Relaxed point defects in In2AlO4F (Pnma)

Each is one defect in a periodic cell, named by the atoms that it adds and removes. Nearby atoms may have rearranged, and its site needn't be the most stable one. Unless it was free, the lattice is the bulk crystal's, which may come from another functional.

O in place of one In atom (Al16F16In31O65, charge -2, atomic moments summing to 0.9 μB), loosely relaxed in r2SCAN+rVV10:
128
Lattice="7.1405 -6.7411 0 7.1405 6.7411 0 0 0 15.0305" pbc="T T T"
O 12.87 0.854 0.001
O 5.933 -2.474 0.132
O 5.975 0.852 0.094
O 5.938 4.183 0.175
F 4.139 2.483 0.719
F 11.289 -0.87 0.839
F 4.16 -0.805 0.773
F 11.278 2.565 0.789
In 7.952 -2.503 1.126
In 7.97 4.277 1.214
Al 4.538 -2.503 1.322
Al 4.6 0.848 1.343
In 7.859 0.864 1.297
Al 11.644 0.852 1.293
Al 4.485 4.166 1.288
O 7.788 -5.434 1.847
O 9.95 -2.585 2.077
O 9.961 0.842 2.091
O 2.926 -2.502 2.159
O 3.141 0.87 2.359
O 7.7 -4.241 2.515
O 7.772 -0.908 2.572
O 7.781 2.585 2.607
O 5.742 0.839 2.679
O 5.534 -2.577 2.763
O 12.464 0.853 2.834
O 5.285 4.136 2.835
O 7.732 5.573 2.8
In 9.689 -0.865 3.516
In 2.475 -0.781 3.536
In 9.687 2.544 3.537
In 9.781 -4.224 3.555
In 6.133 -0.87 3.937
In 13.206 -0.856 3.892
In 6.151 2.535 3.948
In 6.061 -4.256 3.988
O 8.983 -2.585 4.667
O 9.062 0.822 4.731
O 1.839 0.913 4.736
O 11.295 -0.889 4.929
O 4.193 -0.8 4.878
O 11.296 2.498 4.928
O 9.205 4.201 4.87
O 4.225 2.508 4.965
O 6.412 -5.915 5.415
O 6.417 -2.547 5.398
O 6.464 0.826 5.395
O 6.482 4.191 5.403
Al 8.093 -2.553 6.161
In 4.238 -2.516 6.194
Al 0.936 0.843 6.202
Al 8.115 0.829 6.185
In 11.473 0.818 6.249
Al 8.116 4.204 6.222
In 11.552 -2.548 6.277
In 4.371 0.829 6.269
F 7.763 -0.864 6.736
F 7.715 -4.215 6.783
F 7.763 2.506 6.771
F 7.738 5.895 6.769
O 9.55 -2.542 7.322
O 2.396 0.836 7.356
O 9.545 0.824 7.378
O 9.516 4.211 7.447
O 4.723 -4.211 7.625
O 4.728 -0.857 7.639
O 11.885 -0.859 7.654
O 4.746 2.517 7.683
F 6.521 -5.902 8.25
F 6.525 -2.523 8.255
F 6.529 0.831 8.269
F 6.541 4.2 8.265
In 2.768 2.53 8.744
Al 6.166 -4.209 8.797
Al 6.164 -0.853 8.83
In 9.923 -0.853 8.76
In 2.804 -0.847 8.793
Al 13.331 -0.847 8.824
In 9.963 2.52 8.8
Al 6.187 2.519 8.854
O 7.82 -4.213 9.601
O 7.823 -0.851 9.626
O 7.846 2.519 9.637
O 7.839 5.9 9.615
O 2.963 -2.541 10.129
O 10.115 -2.519 10.073
O 10.107 0.824 10.118
O 2.988 0.858 10.063
O 5.206 -4.21 10.244
O 5.206 -0.836 10.277
O 12.387 -0.844 10.275
O 5.259 2.54 10.316
In 8.172 -2.543 11.07
In 1.052 0.846 11.063
In 8.178 0.842 11.08
In 8.167 4.226 11.097
In 4.598 -2.523 11.488
In 11.781 0.846 11.472
In 4.577 0.859 11.493
In 4.606 4.226 11.483
O 8.974 -4.213 12.114
O 1.805 -0.828 12.145
O 8.799 -0.859 12.248
O 8.788 2.534 12.273
O 6.579 -5.888 12.409
O 6.528 -2.552 12.408
O 6.538 0.851 12.409
O 6.537 4.262 12.445
O 4.288 -0.811 12.931
O 11.395 -0.822 12.866
O 4.299 2.538 12.933
O 11.391 2.526 12.868
Al 9.738 -4.174 13.688
Al 2.586 -0.841 13.708
In 6.374 -0.843 13.745
Al 9.759 -0.826 13.702
Al 9.757 2.539 13.725
In 6.338 -4.243 13.846
In 6.392 2.558 13.774
In 6.356 5.944 13.875
F 2.837 0.867 14.24
F 3.063 -2.539 14.266
F 10.232 -2.473 14.295
F 10.11 0.851 14.254
O 8.263 -3.894 14.638
O 1.138 -1.054 14.727
O 8.311 -0.782 14.854
O 8.322 2.528 14.897

Al in place of one F atom (Al17F15In32O64, charge +2), loosely relaxed in r2SCAN+rVV10:
128
Lattice="7.1405 -6.7411 0 7.1405 6.7411 0 0 0 15.0305" pbc="T T T"
O 5.988 -2.517 0.125
O 5.992 0.838 0.112
O 13.127 0.83 0.126
O 5.992 4.216 0.112
F 11.295 -0.869 0.717
F 4.156 -0.819 0.718
F 4.189 2.527 0.709
F 11.362 2.527 0.807
In 7.987 -5.912 1.199
Al 4.507 -2.493 1.247
In 7.987 -2.517 1.199
Al 11.645 0.805 1.247
In 7.898 0.847 1.276
Al 4.557 0.856 1.28
Al 4.558 4.198 1.281
In 7.898 4.207 1.276
O 2.879 -2.524 2.141
O 10.06 -2.549 2.117
O 10.018 0.836 2.141
O 2.918 0.86 2.115
O 7.79 -4.215 2.533
O 7.789 -0.862 2.621
O 7.788 5.915 2.62
O 5.444 -2.445 2.729
O 12.581 0.754 2.729
O 5.547 0.856 2.714
O 7.805 2.526 2.664
O 5.549 4.195 2.714
In 9.72 -0.868 3.528
In 2.58 -0.82 3.526
In 6.035 -4.217 3.596
In 9.711 -4.215 3.562
In 9.718 2.526 3.563
In 13.287 -0.873 3.922
In 6.147 -0.817 3.922
In 6.126 2.526 3.935
O 9.103 -2.523 4.734
O 1.961 0.834 4.732
O 11.385 -0.911 4.86
O 4.245 -0.778 4.86
O 9.23 0.836 4.894
O 4.234 2.526 4.913
O 11.448 2.527 4.917
O 9.231 4.218 4.892
O 6.474 -5.748 5.412
O 6.478 -2.682 5.415
O 6.52 0.814 5.355
O 6.52 4.24 5.355
Al 8.26 -2.626 6.24
In 4.04 -2.417 6.158
In 11.18 0.729 6.159
Al 1.121 0.938 6.239
Al 6.27 -4.215 6.269
In 11.566 -2.548 6.275
Al 8.094 0.82 6.263
In 4.427 0.859 6.275
Al 8.094 4.234 6.261
F 7.809 -0.917 6.708
F 7.747 2.527 6.745
F 7.81 5.971 6.708
O 9.627 -2.576 7.422
O 2.487 0.889 7.42
O 4.958 -4.215 7.454
O 9.506 0.868 7.496
O 9.507 4.186 7.495
O 4.729 -0.872 7.611
O 11.869 -0.818 7.61
O 4.81 2.526 7.626
F 6.577 0.819 8.207
F 6.577 4.232 8.207
F 6.518 -5.901 8.356
F 6.521 -2.53 8.356
In 9.964 -0.861 8.849
In 2.822 -0.827 8.848
Al 6.17 -0.842 8.838
Al 13.31 -0.847 8.838
In 2.876 2.527 8.843
Al 6.209 2.526 8.824
Al 6.233 -4.215 8.946
In 9.933 2.526 8.91
O 7.823 -4.215 9.733
O 7.814 -0.839 9.667
O 7.816 2.526 9.668
O 7.814 5.892 9.667
O 5.034 -4.216 10.179
O 2.92 -2.508 10.178
O 10.078 -2.534 10.161
O 12.296 -0.86 10.248
O 5.156 -0.829 10.249
O 2.938 0.846 10.16
O 10.061 0.82 10.179
O 5.175 2.527 10.23
In 8.171 -2.52 11.122
In 1.031 0.833 11.122
In 8.141 0.833 11.108
In 8.141 4.221 11.108
In 4.574 -2.515 11.492
In 4.589 0.848 11.486
In 11.715 0.826 11.493
In 4.589 4.205 11.487
O 8.798 -4.215 12.285
O 1.628 -0.851 12.319
O 8.765 -0.835 12.321
O 8.758 2.527 12.311
O 6.5 -5.888 12.411
O 6.499 -2.542 12.411
O 6.504 0.84 12.423
O 6.504 4.214 12.423
O 4.258 -0.848 12.913
O 11.397 -0.84 12.913
O 4.27 2.526 12.908
O 11.387 2.526 12.905
Al 9.767 -4.215 13.719
Al 2.627 -0.855 13.744
Al 9.767 -0.833 13.744
Al 9.747 2.527 13.741
In 6.361 -4.215 13.772
In 6.388 -0.846 13.757
In 6.389 2.527 13.763
In 6.387 5.899 13.758
F 3.019 -2.543 14.346
F 10.101 -2.529 14.284
F 2.964 0.84 14.285
F 10.158 0.855 14.345
O 8.317 -4.215 14.882
O 1.19 -0.866 14.92
O 8.33 -0.822 14.921
O 8.318 2.527 14.934

Al in place of one F atom (Al17F15In32O64, charge +4), loosely relaxed in r2SCAN+rVV10:
128
Lattice="7.1405 -6.7411 0 7.1405 6.7411 0 0 0 15.0305" pbc="T T T"
O 5.999 0.841 0.08
O 5.998 4.213 0.081
O 6.026 -2.52 0.177
O 13.166 0.835 0.179
F 4.172 2.526 0.672
F 4.194 -0.849 0.753
F 11.335 -0.837 0.756
F 11.396 2.529 0.838
In 0.898 0.826 1.15
In 8.036 -2.512 1.153
Al 4.556 0.857 1.211
In 7.902 0.855 1.24
Al 4.553 4.196 1.209
In 7.904 4.198 1.236
Al 4.56 -2.51 1.29
Al 11.7 0.825 1.291
O 10.071 -2.533 2.079
O 2.931 0.848 2.079
O 2.91 -2.542 2.159
O 10.05 0.859 2.158
O 7.873 -4.213 2.505
O 7.802 -0.851 2.61
O 7.799 5.904 2.604
O 5.525 0.88 2.665
O 7.817 2.528 2.651
O 5.52 4.165 2.665
O 5.447 -2.484 2.827
O 12.586 0.794 2.829
In 9.779 -4.213 3.499
In 2.614 -0.835 3.461
In 9.76 -0.847 3.462
In 9.731 2.529 3.542
In 6.202 -4.216 3.631
In 13.267 -0.947 3.835
In 6.129 -0.75 3.842
In 6.117 2.523 3.885
O 9.184 -2.48 4.69
O 2.028 0.797 4.682
O 4.271 -0.801 4.848
O 11.418 -0.877 4.851
O 9.233 0.877 4.909
O 4.233 2.524 4.891
O 9.222 4.182 4.909
O 11.555 2.536 5.058
O 6.501 0.831 5.308
O 6.493 4.221 5.307
O 6.7 -5.532 5.617
O 6.694 -2.851 5.598
Al 5.818 -4.19 6.226
Al 8.316 -2.385 6.15
In 3.865 -2.327 6.204
Al 1.175 0.71 6.151
In 11.024 0.653 6.209
In 11.549 -2.559 6.257
In 4.418 0.873 6.262
Al 8.042 0.879 6.25
Al 8.03 4.181 6.253
F 7.745 -0.831 6.703
F 7.733 5.896 6.692
F 7.634 2.528 6.783
O 9.528 -2.628 7.391
O 2.395 0.939 7.387
O 9.405 0.872 7.523
O 9.395 4.191 7.524
O 4.795 -4.211 7.612
O 4.661 -0.87 7.608
O 11.798 -0.82 7.61
O 4.766 2.53 7.606
F 6.496 0.805 8.217
F 6.502 4.251 8.212
F 6.51 -5.841 8.276
F 6.519 -2.592 8.269
Al 6.142 -0.878 8.834
Al 13.281 -0.811 8.836
Al 6.169 2.529 8.825
In 9.918 -0.853 8.898
In 2.778 -0.831 8.899
In 2.883 2.528 8.877
In 9.887 2.529 8.935
Al 6.181 -4.216 9.029
O 7.806 -4.215 9.721
O 7.781 -0.868 9.651
O 7.769 2.528 9.669
O 7.781 5.923 9.652
O 2.895 -2.519 10.189
O 10.056 -2.525 10.152
O 5.117 -0.862 10.232
O 12.257 -0.825 10.234
O 2.916 0.841 10.152
O 10.035 0.834 10.19
O 5.101 2.528 10.202
O 5.03 -4.214 10.277
In 8.151 -2.526 11.138
In 1.01 0.841 11.137
In 8.116 0.832 11.108
In 8.117 4.224 11.108
In 4.552 -2.515 11.527
In 4.572 0.84 11.48
In 11.693 0.828 11.528
In 4.571 4.215 11.481
O 8.831 -4.214 12.261
O 1.63 -0.849 12.302
O 8.767 -0.835 12.305
O 8.727 2.528 12.323
O 6.494 -5.883 12.442
O 6.495 -2.545 12.441
O 6.484 0.827 12.399
O 6.485 4.228 12.4
O 4.258 -0.849 12.917
O 11.397 -0.838 12.918
O 4.281 2.527 12.899
O 11.38 2.527 12.936
Al 9.787 -4.214 13.705
Al 2.625 -0.866 13.729
Al 9.765 -0.82 13.731
In 6.404 2.527 13.719
Al 9.739 2.527 13.742
In 6.345 -4.214 13.795
In 6.383 -0.847 13.754
In 6.381 5.901 13.755
F 10.122 -2.515 14.3
F 2.981 0.828 14.299
F 3.012 -2.544 14.351
F 10.153 0.858 14.352
O 8.334 -4.213 14.854
O 1.195 -0.878 14.906
O 8.336 -0.808 14.91
O 8.317 2.526 14.934

Al in place of one F atom (Al17F15In32O64, charge +3, atomic moments summing to 0.4 μB), loosely relaxed in r2SCAN+rVV10:
128
Lattice="7.1405 -6.7411 0 7.1405 6.7411 0 0 0 15.0305" pbc="T T T"
O 6.003 0.837 0.096
O 6.003 4.215 0.095
O 6.015 -2.517 0.152
O 13.154 0.829 0.153
F 11.315 -0.858 0.73
F 4.174 -0.83 0.73
F 4.196 2.526 0.7
F 11.387 2.527 0.825
In 8.035 -2.512 1.168
In 0.897 0.823 1.167
Al 4.53 -2.496 1.258
Al 11.67 0.808 1.258
Al 4.573 0.855 1.253
In 7.898 0.85 1.271
Al 4.573 4.197 1.252
In 7.898 4.202 1.27
O 10.085 -2.54 2.109
O 2.944 0.853 2.109
O 2.897 -2.534 2.155
O 10.037 0.846 2.155
O 7.857 -4.215 2.508
O 7.81 -0.87 2.625
O 7.81 5.923 2.623
O 5.566 0.859 2.69
O 7.826 2.526 2.669
O 5.568 4.192 2.688
O 5.436 -2.456 2.77
O 12.574 0.766 2.771
In 9.757 -4.214 3.539
In 9.749 -0.86 3.506
In 2.609 -0.828 3.506
In 6.123 -4.216 3.555
In 9.744 2.526 3.556
In 13.294 -0.894 3.896
In 6.154 -0.796 3.898
In 6.137 2.526 3.915
O 9.177 -2.511 4.74
O 2.036 0.824 4.738
O 11.41 -0.888 4.86
O 4.27 -0.801 4.861
O 9.249 0.871 4.912
O 4.254 2.526 4.897
O 9.25 4.181 4.912
O 11.573 2.526 5.026
O 6.515 0.82 5.335
O 6.515 4.234 5.335
O 6.6 -5.679 5.451
O 6.601 -2.749 5.451
Al 5.978 -4.214 6.169
Al 8.269 -2.532 6.202
In 3.945 -2.368 6.206
In 11.085 0.68 6.205
Al 1.128 0.845 6.201
In 11.547 -2.555 6.264
Al 8.068 0.849 6.261
In 4.406 0.866 6.264
Al 8.068 4.205 6.26
F 7.792 -0.881 6.689
F 7.793 5.936 6.691
F 7.689 2.527 6.769
O 9.576 -2.594 7.419
O 2.436 0.909 7.418
O 4.88 -4.213 7.533
O 9.446 0.87 7.523
O 9.446 4.184 7.523
O 4.689 -0.869 7.616
O 11.829 -0.819 7.615
O 4.786 2.527 7.611
F 6.537 0.809 8.211
F 6.538 4.243 8.212
F 6.528 -5.881 8.288
F 6.533 -2.549 8.287
Al 6.156 -0.86 8.837
Al 13.296 -0.829 8.837
Al 6.189 2.526 8.821
In 9.932 -0.862 8.878
In 2.79 -0.824 8.877
In 2.88 2.527 8.862
In 9.917 2.527 8.934
Al 6.213 -4.215 8.959
O 7.813 -4.215 9.72
O 7.797 -0.855 9.663
O 7.791 2.526 9.671
O 7.796 5.909 9.662
O 5.036 -4.216 10.209
O 2.908 -2.51 10.189
O 10.067 -2.53 10.163
O 5.141 -0.848 10.244
O 12.28 -0.841 10.243
O 2.927 0.843 10.163
O 10.048 0.823 10.19
O 5.135 2.527 10.212
In 8.159 -2.526 11.129
In 1.019 0.838 11.129
In 8.128 0.832 11.109
In 8.128 4.222 11.109
In 4.569 -2.518 11.505
In 4.582 0.843 11.484
In 11.709 0.829 11.506
In 4.581 4.209 11.484
O 8.819 -4.215 12.268
O 1.621 -0.851 12.318
O 8.759 -0.836 12.321
O 8.738 2.527 12.323
O 6.498 -5.883 12.428
O 6.498 -2.548 12.428
O 6.494 0.834 12.411
O 6.494 4.22 12.411
O 4.26 -0.851 12.914
O 11.399 -0.838 12.914
O 4.281 2.526 12.906
O 11.383 2.526 12.916
Al 9.782 -4.216 13.706
Al 2.631 -0.864 13.736
Al 9.771 -0.825 13.738
In 6.405 2.526 13.742
Al 9.743 2.526 13.745
In 6.353 -4.215 13.787
In 6.395 -0.847 13.752
In 6.393 5.899 13.753
F 10.112 -2.524 14.291
F 2.971 0.834 14.29
F 3.027 -2.547 14.355
F 10.166 0.858 14.355
O 8.331 -4.215 14.864
O 1.201 -0.88 14.919
O 8.342 -0.809 14.921
O 8.323 2.526 14.943

Al in place of one O atom (Al17F16In32O63, charge +1), loosely relaxed in r2SCAN+rVV10:
128
Lattice="7.1405 -6.7411 0 7.1405 6.7411 0 0 0 15.0305" pbc="T T T"
O 5.895 -2.463 0.106
O 13.161 0.856 0.143
O 5.862 4.101 0.129
O 6.041 0.864 0.17
F 11.412 -0.803 0.68
F 11.367 2.508 0.67
F 4.099 -0.763 0.824
F 3.986 2.422 0.834
In 8.035 0.848 1.136
In 7.82 4.105 1.113
In 7.928 -5.938 1.246
In 7.791 -2.447 1.157
Al 4.679 0.849 1.245
Al 4.465 -2.532 1.275
Al 11.566 -2.524 1.276
Al 11.699 0.858 1.284
O 9.859 -2.223 1.888
O 9.908 4.029 1.945
O 10.007 0.871 2.038
O 7.389 5.709 2.437
O 7.57 -4.142 2.467
O 7.618 -0.731 2.524
O 7.649 2.463 2.549
O 5.331 -2.482 2.792
O 12.497 0.857 2.818
O 5.188 4.113 2.847
O 5.058 0.857 2.942
In 2.231 -0.982 3.203
In 9.565 -3.831 3.296
In 9.641 -0.725 3.507
In 9.674 2.534 3.505
In 6.061 -4.206 3.945
In 13.104 -0.868 3.94
In 6.132 -0.885 3.992
In 6.135 2.569 3.991
Al 3.606 0.965 4.161
O 8.85 -2.338 4.641
O 9.102 0.904 4.715
O 9.03 4.234 4.663
O 1.921 0.643 4.756
O 11.29 2.557 4.915
O 11.244 -0.881 4.957
O 4.223 -0.583 5.005
O 4.301 2.289 5.216
O 6.457 -5.917 5.363
O 6.374 -2.516 5.43
O 6.558 0.828 5.366
O 6.437 4.212 5.39
In 4.302 -2.487 6.215
Al 8.069 -2.496 6.194
Al 0.99 0.797 6.191
Al 8.192 0.852 6.187
In 11.523 0.853 6.248
Al 8.118 4.227 6.164
In 11.522 -2.553 6.312
F 7.813 -4.227 6.66
In 4.7 0.823 6.671
F 7.776 2.531 6.736
F 7.747 -0.811 6.795
F 7.73 5.882 6.788
O 9.554 -2.532 7.314
O 9.561 4.226 7.324
O 2.447 0.826 7.385
O 9.596 0.84 7.362
O 4.76 -4.195 7.627
O 11.913 -0.85 7.644
O 4.786 -0.949 7.762
O 4.769 2.608 7.839
F 6.56 -5.891 8.231
F 6.642 -2.561 8.223
F 6.499 0.839 8.317
F 6.606 4.221 8.272
In 2.72 2.521 8.741
Al 6.186 -4.219 8.804
In 9.985 -0.852 8.765
In 2.743 -0.843 8.764
Al 13.346 -0.837 8.811
In 9.997 2.53 8.767
Al 6.254 -0.908 8.887
Al 6.246 2.573 8.926
O 7.832 -4.232 9.634
O 7.904 -0.856 9.615
O 7.917 2.522 9.609
O 7.841 5.914 9.637
O 10.132 -2.561 10.081
O 2.988 -2.509 10.083
O 3.012 0.85 10.091
O 10.136 0.833 10.095
O 5.226 -4.205 10.249
O 12.383 -0.857 10.259
O 5.345 -0.86 10.358
O 5.397 2.53 10.426
In 8.2 -2.546 11.065
In 1.063 0.838 11.077
In 8.207 0.838 11.056
In 8.191 4.217 11.066
In 11.776 0.837 11.435
In 4.611 -2.534 11.46
In 4.612 0.832 11.467
In 4.612 4.212 11.461
O 8.841 -4.221 12.233
O 8.844 -0.861 12.205
O 1.747 -0.848 12.188
O 8.848 2.535 12.208
O 6.55 -5.913 12.419
O 6.556 -2.561 12.418
O 6.573 0.831 12.435
O 6.558 4.244 12.438
O 4.286 -0.833 12.928
O 11.419 -0.846 12.885
O 4.269 2.498 12.928
O 11.434 2.516 12.882
Al 9.747 -4.22 13.711
Al 2.603 -0.861 13.687
In 6.365 -0.854 13.704
Al 9.764 -0.856 13.672
In 6.356 2.526 13.696
Al 9.786 2.526 13.666
In 6.37 -4.226 13.758
In 6.314 5.897 13.783
F 10.103 0.834 14.236
F 3.011 -2.535 14.267
F 10.145 -2.529 14.268
F 2.92 0.82 14.287
O 1.123 -0.924 14.806
O 8.286 -0.832 14.791
O 8.306 2.507 14.789
O 8.297 -4.183 14.859

Al in place of one O atom (Al17F16In32O63, charge +3), loosely relaxed in r2SCAN+rVV10:
128
Lattice="7.1405 -6.7411 0 7.1405 6.7411 0 0 0 15.0305" pbc="T T T"
O 5.963 -2.445 0.113
O 6.23 0.844 0.093
O 5.964 4.132 0.111
O 13.28 0.844 0.176
F 4.079 -0.655 0.766
F 4.079 2.343 0.766
F 11.448 2.514 0.85
F 11.45 -0.826 0.85
In 1.24 0.843 0.94
In 8.181 0.843 1.142
Al 4.428 -2.453 1.16
In 7.858 -2.499 1.241
Al 4.895 0.844 1.165
Al 4.429 4.141 1.16
In 7.857 4.185 1.241
Al 11.851 0.844 1.362
O 2.788 -2.513 2.063
O 9.931 -2.541 2.064
O 10.151 0.844 2.182
O 7.684 -0.77 2.553
O 7.685 2.455 2.554
O 5.319 -2.313 2.685
O 5.323 4.002 2.682
O 7.643 -4.217 2.832
O 5.097 0.845 2.85
O 7.643 5.906 2.834
O 12.778 0.845 2.86
Al 7.411 -5.897 3.497
In 9.752 -4.061 3.579
In 2.614 -0.991 3.576
In 9.59 -0.809 3.57
In 9.59 2.498 3.57
In 5.841 -3.867 3.952
In 12.981 -1.185 3.952
In 6.07 -0.753 3.961
In 6.07 2.442 3.961
O 1.795 0.844 4.549
O 8.971 -2.473 4.724
O 8.974 4.163 4.725
O 9.001 0.844 4.763
O 11.219 -0.864 4.957
O 4.131 -0.828 4.988
O 4.131 2.516 4.987
O 11.219 2.55 4.958
O 6.554 -5.897 5.175
O 6.389 -2.419 5.417
O 6.439 0.845 5.395
O 6.39 4.108 5.417
Al 8.08 -2.499 6.218
Al 0.978 0.844 6.194
Al 8.081 4.188 6.217
In 4.41 0.844 6.345
Al 8.102 0.844 6.253
In 11.466 0.843 6.252
In 11.474 -2.558 6.364
In 4.332 -2.496 6.364
F 7.728 -4.207 6.663
F 7.728 5.894 6.666
F 7.74 -0.828 6.785
F 7.739 2.516 6.785
O 2.414 0.844 7.288
O 9.532 -2.535 7.372
O 9.566 0.844 7.386
O 9.531 4.221 7.373
O 4.769 -4.234 7.621
O 11.91 -0.82 7.621
O 4.753 -0.829 7.707
O 4.753 2.516 7.706
F 6.61 -5.897 8.133
F 6.565 -2.532 8.235
F 6.582 0.843 8.249
F 6.565 4.217 8.237
Al 6.219 -4.23 8.795
In 2.784 -0.839 8.774
Al 6.227 -0.843 8.846
In 9.968 -0.834 8.786
Al 13.361 -0.825 8.795
In 2.783 2.524 8.773
Al 6.227 2.529 8.846
In 9.968 2.519 8.787
O 7.86 -4.235 9.604
O 7.884 -0.846 9.632
O 7.884 2.531 9.631
O 7.86 5.921 9.603
O 3.004 -2.532 10.09
O 10.145 -2.524 10.089
O 3.001 0.843 10.075
O 10.133 0.842 10.135
O 5.257 -4.226 10.241
O 12.4 -0.829 10.241
O 5.305 -0.838 10.312
O 5.305 2.523 10.312
In 8.205 -2.534 11.038
In 8.205 4.219 11.037
In 1.081 0.843 11.077
In 8.218 0.843 11.068
In 4.649 -2.529 11.43
In 11.812 0.842 11.437
In 4.649 4.214 11.429
In 4.627 0.842 11.461
O 8.909 -4.183 12.187
O 1.768 -0.873 12.187
O 8.793 -0.868 12.305
O 8.792 2.554 12.305
O 6.593 -5.898 12.441
O 6.572 -2.585 12.394
O 6.58 0.842 12.396
O 6.572 4.271 12.392
O 4.352 -0.846 12.921
O 11.445 -0.838 12.886
O 4.353 2.531 12.92
O 11.444 2.522 12.885
Al 9.831 -4.151 13.645
Al 2.69 -0.905 13.645
In 6.528 -0.871 13.654
Al 9.831 -0.846 13.706
Al 9.83 2.532 13.706
In 6.529 2.556 13.653
In 6.369 -4.212 13.769
In 6.369 5.898 13.769
F 2.86 0.843 14.134
F 10.18 0.842 14.308
F 3.201 -2.538 14.417
F 10.342 -2.518 14.418
O 8.357 -4.057 14.807
O 1.215 -0.998 14.807
O 8.427 -0.886 14.894
O 8.427 2.572 14.895

Al in place of one O atom (Al17F16In32O63, charge +5), loosely relaxed in r2SCAN+rVV10:
128
Lattice="7.1405 -6.7411 0 7.1405 6.7411 0 0 0 15.0305" pbc="T T T"
O 6.041 -2.544 0.113
O 13.097 0.845 0.055
O 6.042 4.237 0.134
O 6.013 0.852 0.24
F 4.143 -0.898 0.692
F 4.127 2.592 0.677
F 11.363 -0.819 0.772
F 11.367 2.511 0.769
Al 4.383 0.848 0.885
In 7.823 -5.895 0.984
Al 4.563 -2.55 1.215
In 7.951 -2.48 1.212
In 8.055 0.851 1.159
Al 4.545 4.239 1.217
In 7.974 4.176 1.202
Al 11.704 0.846 1.288
O 2.892 -2.575 2.089
O 10.006 -2.472 2.078
O 10.081 0.848 2.175
O 3.571 0.85 2.446
O 7.683 -0.76 2.582
O 7.684 2.474 2.58
O 7.91 -4.463 2.715
O 5.505 -2.461 2.709
O 0.761 -0.611 2.711
O 12.767 0.838 2.729
O 5.438 4.124 2.734
In 2.859 -0.976 3.516
In 2.859 2.672 3.511
In 9.625 -0.81 3.585
In 9.625 2.503 3.587
Al 7.806 -5.907 3.718
In 5.903 -4.078 3.937
In 13.034 -0.988 3.93
In 6.268 -0.95 4.091
In 6.257 2.628 4.088
O 9.015 -2.556 4.659
O 9.027 4.248 4.67
O 2.058 0.831 4.766
O 9.087 0.847 4.826
O 4.337 -0.864 4.948
O 11.263 -0.841 4.959
O 4.325 2.544 4.958
O 11.266 2.526 4.955
O 6.716 -5.902 5.118
O 6.486 0.843 5.271
O 6.475 -2.613 5.405
O 6.477 4.294 5.398
Al 8.183 -2.57 6.199
Al 8.182 4.253 6.203
Al 1.092 0.837 6.331
In 4.437 0.842 6.318
Al 8.086 0.844 6.277
In 11.284 0.842 6.299
In 4.421 -2.541 6.389
In 11.568 -2.518 6.393
F 7.81 -4.241 6.726
F 7.754 -0.881 6.652
F 7.748 2.566 6.659
F 7.8 5.92 6.736
O 9.601 -2.537 7.36
O 2.516 0.838 7.401
O 9.601 4.219 7.363
O 9.48 0.842 7.454
O 4.762 -4.278 7.631
O 11.902 -0.779 7.634
O 4.797 -0.83 7.659
O 4.795 2.511 7.665
F 6.658 -5.898 8.133
F 6.647 0.841 8.134
F 6.557 -2.548 8.224
F 6.555 4.23 8.222
Al 6.224 -4.238 8.812
In 2.85 -0.838 8.825
Al 6.233 -0.845 8.83
In 9.959 -0.847 8.827
Al 13.367 -0.819 8.811
In 2.844 2.522 8.819
Al 6.234 2.527 8.832
In 9.963 2.53 8.83
O 7.862 -4.225 9.632
O 7.858 -0.847 9.628
O 7.861 2.532 9.628
O 7.865 5.909 9.631
O 2.967 -2.517 10.128
O 10.108 -2.54 10.127
O 10.098 0.84 10.138
O 5.226 -4.214 10.233
O 12.376 -0.841 10.237
O 2.972 0.846 10.151
O 5.245 -0.823 10.263
O 5.255 2.513 10.27
In 8.178 -2.534 11.057
In 1.049 0.841 11.075
In 8.173 0.845 11.077
In 8.176 4.221 11.06
In 4.619 -2.521 11.429
In 11.756 0.843 11.427
In 4.622 4.21 11.429
In 4.627 0.846 11.465
O 8.74 -4.213 12.337
O 1.615 -0.842 12.326
O 8.767 -0.847 12.274
O 8.775 2.536 12.271
O 6.534 -5.902 12.392
O 6.527 -2.508 12.383
O 6.529 4.199 12.396
O 6.542 0.848 12.46
O 4.284 -0.817 12.927
O 11.419 -0.845 12.871
O 4.277 2.509 12.925
O 11.424 2.534 12.87
In 6.386 -4.193 13.651
Al 9.794 -4.156 13.707
Al 2.659 -0.892 13.702
In 6.433 -0.851 13.714
Al 9.787 -0.825 13.67
In 6.427 2.541 13.722
Al 9.794 2.517 13.668
In 6.371 5.881 13.664
F 3.015 -2.559 14.308
F 10.151 -2.488 14.306
F 10.151 0.845 14.31
F 3.076 0.843 14.489
O 8.373 -4.186 14.945
O 1.236 -0.86 14.94
O 8.348 -0.828 14.886
O 8.354 2.524 14.883
